Relaxed crystal structures

NiOsF6 (R-3), relaxed in r2SCAN:
{"group": "R-3", "cell": {"a": 4.95, "c": 13.784}, "sites": [["Ni", "3a", 0, 0, 0], ["Os", "3b", 0, 0, 0.5], ["F", "18f", 0.0064, 0.3573, 0.2498]]}
